Relaxed structures from a DFT study of the gas-phase oxidative addition IrCl3 + HCl → IrHCl4

They can include metastable forms and fragments. Learned potentials proposed many of the starting structures.

A free molecule (4 Cl, 1 H and 1 Ir atoms, triplet), relaxed in ωB97X-D3(BJ):
6
pbc="F F F"
Ir -0.154 -0.059 -0.092
Cl -0.083 1.543 -1.609
Cl -1.483 1.233 1.215
Cl -0.5 -1.774 1.253
Cl 1.132 -1.371 -1.424
H 1.089 0.429 0.657

A free molecule (4 Cl, 1 H and 1 Ir atoms, singlet), relaxed in ωB97X-D3(BJ):
6
pbc="F F F"
Ir -0.037 -0.057 0.184
Cl 2.077 -0.569 0.584
Cl -2.199 0.378 0.037
Cl 0.333 2.042 0.947
Cl -0.417 -2.18 -0.498
H 0.243 0.386 -1.253

The reactants' complex (4 Cl, 1 H and 1 Ir atoms, triplet), relaxed in ωB97X-D3(BJ):
6
pbc="F F F"
Ir 0.01 0.523 0.024
Cl 1.059 2.444 0.014
Cl -1.974 1.539 0.265
Cl 1.933 -0.645 -0.225
Cl -1.077 -1.61 0.033
H 0.048 -2.251 -0.11
